Relaxed structures from a DFT study of interstitial H next to interstitial H in WS2 (P63/mmc); 2H polytype, at the measured lattice

They can include metastable forms, forms that only their symmetry keeps from distorting, and reference structures, such as a clean host or a free molecule. Many lattices were held, and may come from another functional. Learned potentials proposed many of the starting structures, and made any amorphous part.

A supercell with the defect (2 H, 48 S and 24 W atoms), relaxed in r2SCAN:
74
Lattice="-9.459 5.4612 0 -9.459 -5.4612 0 3.153 0 12.323" pbc="T T T"
H -6.635 0.173 0.035
S -7.877 -4.56 1.548
S -12.606 -1.827 1.549
S -9.456 -1.827 1.545
S -3.151 -1.826 1.546
S -14.189 0.901 1.548
S -11.036 0.907 1.547
S -1.572 0.907 1.547
S -9.461 3.635 1.548
S -6.303 3.634 1.546
S -6.304 -1.866 1.572
S -7.911 0.922 1.575
S -4.694 0.923 1.573
W -6.302 -3.663 3.129
W -9.454 -3.649 3.111
W -14.184 -0.918 3.112
W -11.032 -0.915 3.111
W -7.88 -0.919 3.112
W -4.725 -0.918 3.113
W -1.574 -0.914 3.111
W -12.612 1.813 3.111
W -9.47 1.821 3.126
W -6.301 1.815 3.113
W -3.136 1.82 3.127
W -7.881 4.543 3.112
S -7.886 -4.564 4.681
S -12.606 -1.818 4.68
S -9.456 -1.826 4.674
S -6.303 -1.829 4.68
S -3.151 -1.826 4.674
S -14.179 0.897 4.682
S -11.042 0.903 4.681
S -7.882 0.905 4.678
S -4.725 0.905 4.68
S -1.565 0.902 4.681
S -9.46 3.642 4.68
S -6.303 3.633 4.674
S -9.462 -3.635 7.649
S -6.312 -3.643 7.642
S -14.198 -0.897 7.641
S -11.032 -0.897 7.642
S -7.894 -0.902 7.641
S -4.734 -0.905 7.643
S -1.577 -0.905 7.645
S -12.615 1.828 7.649
S -9.458 1.819 7.642
S -6.308 1.827 7.649
S -3.156 1.829 7.643
S -7.876 4.558 7.642
W -7.886 -4.546 9.211
W -12.616 -1.798 9.194
W -9.464 -1.812 9.211
W -6.323 -1.819 9.196
W -3.158 -1.815 9.21
W -14.193 0.918 9.211
W -11.037 0.918 9.211
W -7.885 0.915 9.211
W -4.734 0.918 9.21
W -1.579 0.92 9.21
W -9.448 3.641 9.197
W -6.306 3.649 9.212
S -4.765 -0.923 10.749
S -1.548 -0.922 10.748
S -9.462 -3.634 10.777
S -6.312 -3.634 10.774
S -14.188 -0.901 10.775
S -11.041 -0.901 10.774
S -7.887 -0.907 10.775
S -12.615 1.827 10.777
S -9.457 1.827 10.775
S -6.308 1.827 10.777
S -3.155 1.866 10.75
S -7.882 4.554 10.776
H -2.822 -0.173 12.289

A supercell with the defect (2 H, 48 S and 24 W atoms), relaxed in HSE06:
74
Lattice="-9.459 5.4612 0 -9.459 -5.4612 0 3.153 0 12.323" pbc="T T T"
H -6.643 0.165 0.021
S -7.876 -4.56 1.567
S -6.304 -1.864 1.587
S -12.605 -1.828 1.567
S -9.456 -1.828 1.563
S -3.15 -1.827 1.563
S -14.189 0.901 1.566
S -11.035 0.907 1.565
S -7.91 0.921 1.591
S -4.696 0.922 1.588
S -1.572 0.906 1.565
S -9.46 3.634 1.566
S -6.303 3.634 1.564
W -6.302 -3.662 3.134
W -9.453 -3.649 3.117
W -14.183 -0.918 3.117
W -11.031 -0.915 3.117
W -7.88 -0.92 3.117
W -4.725 -0.919 3.118
W -1.574 -0.915 3.117
W -12.611 1.812 3.117
W -9.469 1.82 3.132
W -6.301 1.815 3.118
W -3.136 1.819 3.132
W -7.88 4.543 3.117
S -7.885 -4.564 4.675
S -12.606 -1.819 4.674
S -9.455 -1.827 4.667
S -6.303 -1.828 4.673
S -3.151 -1.827 4.667
S -14.179 0.897 4.675
S -11.042 0.903 4.675
S -7.881 0.904 4.671
S -4.725 0.904 4.672
S -1.564 0.902 4.675
S -9.46 3.642 4.674
S -6.303 3.633 4.668
S -6.312 -3.642 7.649
S -14.198 -0.897 7.648
S -11.032 -0.897 7.648
S -7.895 -0.902 7.648
S -9.458 1.819 7.649
S -3.156 1.828 7.65
S -7.876 4.559 7.648
S -9.463 -3.634 7.656
S -4.734 -0.904 7.65
S -1.578 -0.904 7.652
S -12.615 1.829 7.655
S -6.308 1.827 7.655
W -7.887 -4.546 9.206
W -12.616 -1.799 9.189
W -9.465 -1.812 9.206
W -6.323 -1.819 9.191
W -3.158 -1.815 9.205
W -14.194 0.918 9.206
W -11.038 0.919 9.206
W -7.885 0.915 9.206
W -4.734 0.919 9.205
W -1.579 0.92 9.206
W -9.448 3.641 9.191
W -6.307 3.649 9.206
S -4.763 -0.922 10.735
S -1.549 -0.921 10.732
S -3.155 1.865 10.736
S -9.462 -3.633 10.76
S -6.313 -3.633 10.756
S -14.188 -0.901 10.757
S -11.042 -0.901 10.756
S -7.887 -0.906 10.757
S -12.615 1.827 10.759
S -9.458 1.828 10.756
S -6.309 1.827 10.759
S -7.883 4.555 10.757
H -2.818 -0.165 12.301

A supercell with the defect (2 H, 48 S and 24 W atoms), relaxed in PBEsol:
74
Lattice="-9.459 5.4612 0 -9.459 -5.4612 0 3.153 0 12.323" pbc="T T T"
H -6.687 0.079 0.017
S -7.875 -4.564 1.559
S -6.302 -1.868 1.577
S -12.604 -1.832 1.559
S -9.456 -1.833 1.556
S -3.148 -1.832 1.556
S -14.187 0.897 1.559
S -11.034 0.902 1.558
S -7.907 0.915 1.579
S -4.696 0.915 1.578
S -1.57 0.901 1.558
S -9.458 3.629 1.559
S -6.302 3.631 1.556
W -9.452 -3.654 3.123
W -6.3 -3.666 3.139
W -14.182 -0.922 3.123
W -11.03 -0.92 3.123
W -7.877 -0.924 3.121
W -4.723 -0.924 3.121
W -1.572 -0.919 3.123
W -12.609 1.807 3.123
W -9.467 1.814 3.136
W -6.3 1.809 3.12
W -3.135 1.814 3.136
W -7.879 4.539 3.123
S -7.884 -4.568 4.693
S -12.605 -1.824 4.692
S -9.453 -1.831 4.685
S -6.301 -1.832 4.69
S -3.15 -1.831 4.686
S -14.178 0.893 4.694
S -11.04 0.898 4.693
S -7.878 0.9 4.688
S -4.724 0.9 4.689
S -1.564 0.898 4.693
S -9.458 3.637 4.692
S -6.302 3.627 4.685
S -9.465 -3.63 7.638
S -6.313 -3.637 7.631
S -14.199 -0.893 7.629
S -11.034 -0.893 7.629
S -7.895 -0.898 7.629
S -4.735 -0.899 7.634
S -1.581 -0.899 7.635
S -12.616 1.834 7.638
S -9.46 1.824 7.631
S -6.309 1.831 7.637
S -3.158 1.832 7.632
S -7.878 4.563 7.629
W -7.888 -4.541 9.2
W -12.618 -1.795 9.184
W -9.466 -1.807 9.2
W -6.324 -1.813 9.186
W -3.159 -1.809 9.203
W -14.195 0.923 9.2
W -11.039 0.922 9.2
W -7.887 0.92 9.2
W -4.736 0.924 9.202
W -1.582 0.924 9.202
W -9.451 3.647 9.186
W -6.309 3.654 9.2
S -4.763 -0.915 10.744
S -1.552 -0.915 10.743
S -3.157 1.868 10.746
S -9.462 -3.628 10.767
S -6.314 -3.629 10.763
S -14.19 -0.897 10.764
S -11.043 -0.897 10.763
S -7.889 -0.901 10.765
S -12.616 1.83 10.767
S -9.46 1.832 10.763
S -6.311 1.833 10.767
S -7.884 4.56 10.765
H -2.772 -0.08 12.305

A supercell with the defect (2 H, 48 S and 24 W atoms), relaxed in RPBE:
74
Lattice="-9.459 5.4612 0 -9.459 -5.4612 0 3.153 0 12.323" pbc="T T T"
H -6.669 0.096 0.016
S -7.876 -4.563 1.531
S -12.605 -1.831 1.531
S -9.455 -1.83 1.528
S -3.15 -1.83 1.528
S -14.188 0.898 1.53
S -11.035 0.903 1.529
S -1.571 0.903 1.529
S -9.46 3.631 1.531
S -6.303 3.63 1.528
S -6.303 -1.871 1.555
S -7.912 0.919 1.559
S -4.693 0.92 1.557
W -9.453 -3.653 3.111
W -6.301 -3.667 3.128
W -14.183 -0.922 3.111
W -11.031 -0.918 3.11
W -7.879 -0.923 3.112
W -4.724 -0.923 3.113
W -1.573 -0.918 3.111
W -12.611 1.809 3.11
W -9.47 1.817 3.126
W -6.301 1.811 3.112
W -3.134 1.816 3.127
W -7.88 4.54 3.111
S -7.885 -4.567 4.697
S -12.605 -1.822 4.696
S -9.455 -1.83 4.69
S -6.303 -1.832 4.696
S -3.15 -1.83 4.69
S -14.178 0.894 4.698
S -11.042 0.899 4.697
S -7.881 0.902 4.694
S -4.724 0.902 4.695
S -1.563 0.899 4.698
S -9.459 3.64 4.697
S -6.303 3.63 4.69
S -9.463 -3.631 7.633
S -6.313 -3.639 7.626
S -14.199 -0.893 7.625
S -11.033 -0.894 7.625
S -7.896 -0.899 7.625
S -4.735 -0.902 7.628
S -1.578 -0.902 7.629
S -12.615 1.832 7.633
S -9.459 1.822 7.626
S -6.309 1.83 7.633
S -3.156 1.832 7.626
S -7.876 4.562 7.625
W -7.887 -4.543 9.212
W -12.617 -1.794 9.194
W -9.465 -1.808 9.212
W -6.325 -1.816 9.196
W -3.158 -1.811 9.211
W -14.194 0.922 9.212
W -11.038 0.922 9.212
W -7.886 0.918 9.212
W -4.735 0.923 9.21
W -1.58 0.923 9.211
W -9.448 3.644 9.196
W -6.307 3.653 9.213
S -9.463 -3.631 10.795
S -6.313 -3.63 10.792
S -14.189 -0.898 10.793
S -11.042 -0.898 10.792
S -7.888 -0.903 10.793
S -4.766 -0.92 10.766
S -1.547 -0.919 10.764
S -12.615 1.831 10.795
S -9.458 1.83 10.792
S -6.308 1.83 10.795
S -3.156 1.871 10.767
S -7.883 4.558 10.793
H -2.788 -0.097 12.304
